Relaxed structures: amorphous Hf44Ti30Nb26 oxide

A learned potential made each cell by melting and quenching, and DFT then relaxed it at 0 K.

A cell of the glass, with its volume free (Hf14Nb8O68Ti10), relaxed in r2SCAN+rVV10:
100
Lattice="10.717 0 0 0 10.717 0 0 0 10.717" pbc="T T T"
Ti 2.702 0.158 0.043
Ti 5.057 5.268 0.042
O 0.679 5.915 0.137
O 6.508 0.651 0.187
O 6.112 3.772 0.219
Hf 8.045 3.672 0.345
Hf 9.702 6.802 0.985
O 0.095 8.534 1.044
O 8.305 5.418 1.097
O 5.439 6.665 1.085
Hf 2.089 4.496 1.283
O 2.452 9.678 1.313
Hf 7.772 10.288 1.524
O 8.068 8.263 1.568
Hf 10.28 1.993 1.833
O 0.055 4.021 1.822
O 9.756 0.022 1.871
O 4.114 4.07 1.89
O 8.281 2.407 1.991
O 2.562 6.278 2.125
Nb 0.738 9.649 2.3
O 1.3 0.964 2.376
O 6.017 9.554 2.496
Hf 6.374 7.491 2.589
O 10.245 6.55 2.921
O 1.974 3.408 3.167
O 3.776 0.795 3.307
O 6.285 5.36 3.253
O 7.632 0.404 3.41
O 5.901 2.293 3.462
Nb 5.029 4.028 3.473
O 1.903 8.549 3.536
O 8.51 4.303 3.689
Nb 2.949 7.022 3.732
O 4.659 7.704 3.704
Hf 10.613 4.516 3.808
O 10.085 2.394 3.883
Nb 2.375 1.728 3.977
O 10.405 9.323 3.983
Hf 5.652 0.142 4.063
Hf 7.964 2.25 4.16
O 3.813 5.211 4.375
O 7.531 7.138 4.374
O 1.336 5.914 4.559
Ti 10.458 7.347 4.653
Nb 7.677 5.32 5.037
O 1.19 0.893 5.223
O 3.622 2.826 5.206
O 9.682 5.787 5.252
O 6.308 4.015 5.411
O 0.823 3.617 5.53
O 6.797 9.609 5.487
O 9.185 0.778 5.663
O 4.331 10.562 5.655
O 6.582 1.473 5.751
Hf 2.526 4.675 5.909
O 9.288 8.345 5.904
Hf 0.064 10.028 5.905
O 8.796 3.346 6.004
O 0.933 8.128 5.967
Ti 10.259 2.38 6.059
Ti 7.443 8.067 6.178
O 2.897 6.66 6.339
O 5.763 7.122 6.364
Hf 5.174 2.757 6.702
O 7.912 6.055 6.893
Hf 7.636 0.152 7.025
O 4.408 4.663 7.016
O 1.957 10.035 7.239
Ti 3.903 10.374 7.336
Nb 4.571 6.531 7.592
Nb 1.913 8.087 7.603
O 3.592 1.628 7.708
O 3.92 8.516 7.693
O 9.79 10.285 7.726
O 0.167 2.018 7.837
O 2.112 4.072 7.856
O 7.706 8.902 7.872
O 5.763 0.174 7.983
O 0.133 5.731 8.065
Ti 9.052 5.72 8.34
O 8.197 1.486 8.434
O 5.78 2.718 8.597
Hf 1.982 2.314 8.811
O 2.671 6.711 8.789
O 0.468 8.387 8.757
Ti 9.349 8.862 8.963
O 5.515 6.088 9.129
Ti 9.727 1.056 9.178
O 8.599 4.291 9.201
Ti 1.499 5.324 9.285
Nb 5.284 1.227 9.63
O 8.978 7.119 9.62
O 3.951 10.334 9.566
O 1.179 0.661 9.89
O 9.001 10.146 10.165
O 1.378 3.53 10.263
O 3.283 5.012 10.411
O 3.601 1.86 10.498
O 9.636 2.2 10.603

A cell of the glass, with its volume free (Hf14Nb8O66Ti9), relaxed in r2SCAN+rVV10:
97
Lattice="10.8349 0 0 0 10.8349 0 0 0 10.8349" pbc="T T T"
O 10.199 4.548 0.06
O 1.246 7.67 0.225
O 0.45 10.691 0.179
O 9.518 7.116 0.435
Hf 1.538 1.627 0.462
Hf 3.917 3.664 0.457
O 5.45 2.317 0.601
Ti 0.874 5.501 0.612
O 6.985 0.338 0.669
O 4.722 9.371 0.673
O 1.859 3.922 0.791
Hf 5.35 7.309 0.832
O 2.855 0.05 0.861
Nb 4.687 0.572 1.002
Ti 2.571 8.935 0.971
Ti 8.779 3.766 1.074
Hf 10.461 8.868 1.14
O 7.183 8.43 1.216
O 4.466 5.36 1.302
O 9.278 2.155 1.486
O 3.462 2.094 1.83
O 3.458 7.604 1.802
O 9.232 10.298 2.007
Ti 7.425 10.043 2.103
O 1.327 9.229 2.216
O 0.907 1.669 2.418
O 1.299 5.989 2.364
O 8.355 4.638 2.588
O 5.485 0.11 2.674
O 5.565 7.008 2.888
O 10.032 7.848 2.906
Hf 3.533 5.95 3.105
Hf 9.897 1.206 3.219
Hf 2.46 2.3 3.641
O 2.843 4.169 3.65
O 7.752 0.797 3.665
Nb 0.402 6.953 3.906
O 7.451 9.059 3.857
Ti 5.984 1.36 4.066
O 5.871 3.136 4.089
O 9.56 2.834 4.246
O 2.396 7.187 4.291
Ti 6.587 7.443 4.306
Ti 8.748 4.433 4.371
O 3.975 1.287 4.539
O 10.252 5.485 4.525
O 9.944 10.552 4.654
O 7.338 5.839 4.841
O 4.513 5.906 4.959
O 1.198 1.719 5.08
O 3.082 9.656 5.429
Nb 8.322 10.163 5.375
O 6.007 0.33 5.63
O 0.273 7.816 5.609
O 5.598 8.183 5.571
Hf 5.799 4.501 5.657
Hf 3.664 7.694 5.769
O 7.679 3.591 5.904
Nb 4.122 0.123 6.14
O 8.685 8.623 6.331
O 8.318 0.638 6.706
O 4.461 3.471 6.738
Hf 1.056 1.703 6.994
Nb 10.137 7.432 7.203
O 3.126 1.254 7.341
O 10.222 2.804 7.321
Hf 8.229 2.476 7.441
O 10.56 5.645 7.413
O 2.94 7.008 7.389
O 6.252 5.388 7.523
O 4.663 9.677 7.523
O 0.265 0.09 7.751
O 1.821 3.485 7.891
Ti 3.57 3.059 8.243
O 0.418 8.188 8.412
O 6.445 2.663 8.533
O 8.597 7.127 8.498
O 8.562 4.242 8.667
Hf 10.752 4.167 8.801
Nb 6.703 4.717 9.131
Hf 2.199 7.387 9.154
O 8.451 1.329 9.319
Hf 10.155 0.277 9.434
Nb 4.721 9.375 9.377
O 4.642 4.242 9.454
O 1.377 5.54 9.627
O 6.419 8.599 9.565
O 2.77 9.326 9.634
O 5.164 0.408 9.808
O 0.256 2.152 9.765
O 3.059 2.242 9.981
O 4.158 7.349 9.959
Nb 8.17 7.788 10.146
Ti 6.844 1.679 10.191
O 9.192 9.419 10.161
O 6.787 6.134 10.471
O 7.383 3.455 10.788

A cell of the glass, with its volume free (Hf14Nb8O68Ti10), relaxed in r2SCAN+rVV10:
100
Lattice="10.7701 0 0 0 10.7701 0 0 0 10.7701" pbc="T T T"
O 2.341 9.545 0.064
Hf 0.037 2.324 0.164
Hf 5.472 2.417 0.234
Nb 8.089 10.461 0.318
O 8.854 5.932 0.447
O 1.372 1.058 0.822
O 3.984 6.205 0.784
O 6.2 6.974 0.886
Ti 8.063 7.538 0.923
O 1.78 3.754 0.96
Ti 8.121 3.985 0.992
Nb 3.071 0.423 1.236
O 9.389 8.913 1.175
O 7.209 2.397 1.421
O 5.069 1.072 1.812
O 9.761 3.176 1.802
O 4.544 3.883 1.76
Nb 5.373 5.609 2.139
O 7.118 5.003 2.228
O 7.825 10.602 2.234
O 2.941 1.82 2.636
Ti 2.565 3.54 2.589
O 2.941 9.889 2.564
O 7.784 7.757 2.736
Ti 9.407 9.25 3.046
Hf 6.62 1.281 3.068
O 10.694 10.461 3.16
O 5.085 7.264 3.3
O 2.461 5.398 3.365
O 0.024 7.994 3.462
O 1.031 3.15 3.599
Ti 10.067 3.118 3.718
O 7.67 2.909 3.826
Ti 6.54 8.537 3.897
Hf 1.539 9.565 3.958
O 5.675 10.257 4.035
O 5.065 4.897 4.128
O 9.973 5.01 4.189
Hf 0.759 6.343 4.327
O 2.396 7.803 4.407
O 9.681 1.531 4.584
O 5.3 2.052 4.612
O 8.184 9.309 4.576
Hf 3.77 6.386 4.681
Hf 6.484 3.773 5.105
O 2.797 0.043 5.259
Nb 4.605 0.456 5.471
O 7.469 5.555 5.481
O 6.269 8.014 5.604
O 7.395 0.743 5.879
O 2.052 5.689 5.885
O 0.766 9.456 5.905
O 10.4 3.36 6.036
O 10.356 6.841 5.988
Hf 9.324 5.088 6.243
Nb 9.16 1.418 6.409
O 7.95 3.218 6.487
O 4.343 6.683 6.636
Nb 7.35 9.635 6.581
O 2.678 2.98 6.655
O 5.297 9.938 6.673
O 9.289 10.239 6.885
O 0.54 1.343 6.954
O 4.519 1.424 7.145
O 5.652 4.371 7.079
Hf 6.544 6.494 7.074
Ti 1.571 10.622 7.082
O 8.147 7.927 7.18
Hf 10.284 8.441 7.324
Nb 1.035 3.256 7.433
Ti 2.684 6.377 7.495
O 1.489 7.656 7.772
O 10.702 4.918 7.911
Hf 4.275 3.282 7.968
O 8.179 5.343 8.066
O 3.139 10.24 8.075
O 9.041 1.948 8.253
O 7.08 10.218 8.316
O 2.593 4.721 8.362
O 0.732 9.802 8.486
Hf 7.705 3.366 8.612
Hf 5.183 0.093 8.753
O 5.969 2.24 8.857
O 5.898 6.625 8.94
O 9.852 7.497 9.097
O 1.046 2.701 9.208
Ti 2.463 8.921 9.25
O 3.229 7.014 9.391
Nb 9.964 5.744 9.569
O 4.674 9.109 9.703
O 4.131 3.678 9.944
O 9.294 3.745 10.091
Ti 5.004 7.405 10.22
O 4 1.019 10.288
O 6.819 4.035 10.423
O 0.825 5.754 10.362
O 7.46 8.761 10.448
O 6.537 0.525 10.516
Hf 2.743 5.063 10.456
O 9.507 0.818 10.678

A cell of the glass, with its volume free (Hf14Nb8O66Ti9), relaxed in r2SCAN+rVV10:
97
Lattice="10.6354 0 0 0 10.6354 0 0 0 10.6354" pbc="T T T"
Hf 5.424 7.613 0.099
O 9.892 4.228 0.349
O 3.536 6.743 0.483
O 4.491 9.302 0.629
Ti 2.771 10.153 0.639
O 7.416 0.646 0.725
O 3.19 2.893 1.008
O 7.536 3.314 1.022
O 6.934 8.746 1.165
O 10.454 1.793 1.346
O 1.962 5.11 1.369
Ti 0.261 5.589 1.561
O 1.569 9.321 1.656
Hf 5.711 10.572 1.651
Hf 6.592 4.952 1.76
O 3.708 0.519 1.999
Ti 9.244 2.88 2.062
O 8.149 6.309 2.103
O 5.508 6.833 2.128
O 4.712 4.379 2.204
Hf 3.514 6.01 2.449
O 0.449 7.059 2.634
Hf 4 2.423 2.799
Nb 7.363 7.859 2.8
O 10.288 4.281 2.86
O 5.821 1.548 2.956
Ti 1.335 8.49 3.278
O 8.426 2.085 3.403
O 5.736 9.252 3.415
O 3.131 7.924 3.465
O 8.628 8.869 3.681
O 6.964 4.399 3.762
O 2.296 5.052 3.891
O 0.489 10.106 3.964
O 2.678 1.801 4.16
O 4.474 6.027 4.469
O 6.612 7.051 4.511
Ti 4.872 8.048 4.494
Hf 6.846 2.175 4.672
O 4.858 3.316 4.689
Hf 0.546 4.277 4.718
O 0.105 2.375 4.756
Ti 1.083 0.928 4.896
O 0.556 7.967 5.141
Nb 6.093 5.182 5.258
O 9.437 5.166 5.359
Hf 9.596 9.198 5.417
O 5.339 1.042 5.736
Ti 3.061 5.358 5.704
O 7.868 0.991 6.028
O 2.29 3.661 6.014
Hf 3.661 2.211 6.074
O 1.179 5.647 6.115
O 5.058 8.698 6.15
O 7.079 3.616 6.155
O 3.015 7.172 6.235
O 10.275 0.214 6.293
O 2.29 0.712 6.287
O 7.773 9.159 6.621
O 4.671 4.857 6.761
O 7.026 5.932 6.869
Nb 8.661 4.65 6.953
Nb 0.916 7.272 7.025
O 9.456 2.964 7.092
Hf 6.129 10.389 7.051
O 9.782 7.994 7.178
O 1.705 9.029 7.363
Nb 9.116 1.157 7.64
Hf 3.655 8.283 7.835
O 4.25 10.245 7.886
O 10.151 5.622 7.998
O 3.42 2.065 8.147
Hf 2.207 0.252 8.304
O 7.133 1.045 8.367
O 0.431 1.316 8.42
O 2.125 6.731 8.546
Nb 8.298 8.636 8.499
Hf 5.824 5.167 8.602
O 4.955 7.061 8.777
O 7.952 4.663 8.854
O 6.548 9.061 8.925
O 9.244 10.141 8.87
O 5.77 3.237 9.312
O 9.008 2.142 9.524
O 3.931 4.698 9.497
O 2.651 9.314 9.586
O 1.674 3.848 9.662
Ti 9.44 5.602 9.669
O 8.58 7.221 9.721
Nb 3.832 2.76 9.925
Ti 2.315 5.627 10.039
Nb 7.128 1.974 10.142
Hf 0.38 2.403 10.156
O 2.18 1.112 10.255
O 6.299 5.745 10.539
O 0.4 6.354 10.476
O 5.17 1.37 10.62

A cell of the glass, with its volume free (Hf14Nb8O68Ti10), relaxed in r2SCAN+rVV10:
100
Lattice="10.7401 0 0 0 10.7401 0 0 0 10.7401" pbc="T T T"
O 6.178 1.727 0.402
O 1.639 5.308 0.358
O 10.631 8.635 0.399
Ti 2.502 1.302 0.557
O 1.213 2.541 0.587
O 2.842 7.696 0.872
O 6.782 4.334 1.229
Ti 7.746 0.998 1.289
Hf 5 3.499 1.344
O 5.816 7.362 1.304
O 7.966 9.983 1.439
O 9.476 1.791 1.572
O 2.161 10.467 1.611
O 8.763 6.513 1.765
Nb 8.903 8.361 1.795
Hf 1.374 8.569 1.859
O 3.741 1.665 2.061
O 10.447 4.318 2.185
Nb 1.451 4.863 2.159
O 5.064 9.607 2.202
O 3.362 4.315 2.311
Ti 7.723 5.172 2.503
O 7.114 1.39 2.894
O 10.335 8.661 2.885
O 1.532 6.587 2.974
Hf 3.685 10.548 3.123
O 1.533 3.097 3.349
Hf 5.621 8.023 3.283
Hf 10.155 2.632 3.443
O 8.303 3.709 3.377
O 5.282 3.388 3.526
O 6.379 5.933 3.498
O 7.602 8.421 3.517
O 2.439 8.943 3.553
Nb 3.363 2.925 3.962
O 4.073 6.77 4.097
O 0.299 0.734 4.161
Ti 7.175 2.428 4.461
O 3.44 1.194 4.619
O 8.982 6.331 4.551
O 4.855 9.475 4.697
Nb 2.431 7.451 4.832
O 10.528 3.918 4.989
O 8.894 2.033 5.059
Hf 5.277 5.219 5.077
O 3.518 4.185 5.322
O 9.916 9.214 5.433
O 6.145 1.389 5.474
O 0.949 6.594 5.518
Hf 8.22 8.112 5.479
O 6.65 3.946 5.681
Nb 0.415 10.536 5.726
Nb 10.073 5.568 5.832
O 6.191 7.134 5.85
O 1.938 9.128 5.868
Hf 5.451 10.535 6.318
O 1.202 1.719 6.498
O 7.392 9.722 6.478
O 3.332 7.188 6.594
Hf 10.024 2.717 6.842
O 8.845 4.421 6.847
O 9.892 0.559 6.992
O 9.114 7.029 6.983
O 3.919 0.944 7.243
O 0.496 4.494 7.271
O 5.166 5.259 7.444
Ti 5.289 7.234 7.502
Ti 2.692 8.733 7.593
O 4.494 9.088 7.587
O 8.168 2.157 7.738
Hf 7.085 3.888 7.69
Ti 2.326 1.261 7.879
O 1.446 10.244 7.881
Hf 8.286 0.126 8.103
O 6.268 0.357 8.255
O 6.732 7.85 8.45
O 5.593 2.799 8.622
O 2.367 2.967 8.609
O 9.547 9.176 8.665
O 2.6 5.553 8.787
Hf 4.017 4.078 8.893
O 7.514 5.283 9.012
Hf 8.659 6.873 8.963
O 10.367 2.824 9.093
O 1.813 8.102 9.09
Hf 0.809 4.544 9.182
O 4.573 7.334 9.438
O 10.304 6.015 9.508
Ti 0.396 9.346 9.461
Nb 5.161 1.056 9.649
O 3.303 0.455 9.73
O 8.69 0.818 10.057
O 0.708 0.342 10.188
Ti 3.146 6.487 10.348
Nb 6.054 8.21 10.429
O 5.624 9.989 10.391
Ti 10.271 1.691 10.546
O 3.957 2.602 10.514
O 7.98 8.001 10.576
O 4.37 5.036 10.657

A cell of the glass, with its volume free (Hf14Nb10O71Ti9), relaxed in r2SCAN+rVV10:
104
Lattice="10.9179 0 0 0 10.9179 0 0 0 10.9179" pbc="T T T"
O 5.447 7.792 0.149
Hf 2.789 1.428 0.166
O 5.476 10.162 0.156
O 10.348 5.883 0.325
Ti 1.127 7.071 0.348
O 2.717 8.434 0.352
O 1.606 3.003 0.483
O 9.144 3.488 0.556
O 2.146 5.741 0.805
O 9.283 8.978 0.832
O 4.719 2.101 0.898
Nb 0.099 3.966 0.91
Nb 8.03 5.313 0.937
Hf 7.16 9.027 1.014
O 6.615 4.186 1.1
O 7.313 0.164 1.33
Hf 8.917 1.483 1.455
O 7.088 6.905 1.596
O 3.315 10.909 1.694
Hf 5.355 0.399 1.841
O 0.685 8.196 1.758
Ti 4.978 3.651 1.96
O 4.557 5.478 1.973
O 10.639 2.566 2.334
Ti 5.278 7.131 2.428
Hf 2.452 9.197 2.448
O 0.507 5.053 2.475
O 5.528 9.075 2.526
O 3.167 3.513 2.609
O 8.915 5.374 2.552
Nb 9.942 9.216 2.614
O 9.802 0.171 2.658
Hf 2.517 5.451 2.83
O 7.636 2.122 2.921
O 3.34 7.414 2.871
O 7.985 9.175 3.049
O 0.833 9.827 3.522
O 5.369 3.002 3.578
O 5.711 0.364 3.804
Ti 10.146 5.922 3.768
O 9.97 7.737 3.846
O 5.811 6.865 4.127
O 3.151 9.726 4.321
Hf 0.153 2.382 4.377
O 2.134 1.423 4.489
O 1.156 6.34 4.461
Hf 6.598 9.528 4.501
Nb 6.934 1.875 4.626
O 1.643 3.859 4.557
O 10.097 4.213 4.582
Hf 3.534 2.913 4.669
O 3.653 5.197 4.695
O 9.026 2.078 5.106
O 8.683 5.924 5.234
Nb 1.673 10.459 5.197
O 10.873 0.56 5.446
O 7.445 0.237 5.468
O 7.121 3.638 5.523
Ti 4.605 6.619 5.578
Ti 1.882 5.325 5.725
O 8.013 8.663 5.697
O 4.988 1.958 5.799
O 5.105 8.583 5.827
Nb 8.869 3.939 6.093
O 0.97 9.156 6.374
O 10.845 2.995 6.53
O 2.897 6.944 6.464
Nb 8.52 7.197 6.595
O 2.957 3.237 6.731
O 5.165 5.473 6.796
O 2.835 10.915 6.927
Nb 9.585 1.073 6.955
O 0.849 5.457 7.237
Ti 4.283 9.423 7.238
O 8.534 2.454 7.528
O 5.346 10.756 7.512
Hf 4.196 1.516 7.584
O 8.92 5.093 7.62
Hf 1.28 7.64 7.614
O 7.043 7.059 7.696
O 10.063 7.431 7.669
O 8.919 10.552 7.944
O 0.271 1.203 8.138
Hf 1.244 3.236 8.111
Nb 4.554 4.617 8.433
O 2.662 8.868 8.513
O 5.173 2.891 8.672
O 5.044 8.325 8.65
O 2.809 4.648 8.901
Hf 1.54 10.719 8.921
O 2.53 1.907 9.005
Hf 10.076 5.767 9.137
O 0.047 9.399 9.232
Ti 6.582 7.223 9.447
O 0.046 4.022 9.543
O 0.903 6.893 9.458
O 5.505 5.659 9.604
Ti 9.284 9.957 9.69
O 3.616 10.864 9.679
O 7.654 8.774 9.89
O 8.15 6.095 10.028
Nb 4.156 9.04 10.222
O 9.326 0.566 10.578
O 1.29 0.238 10.828
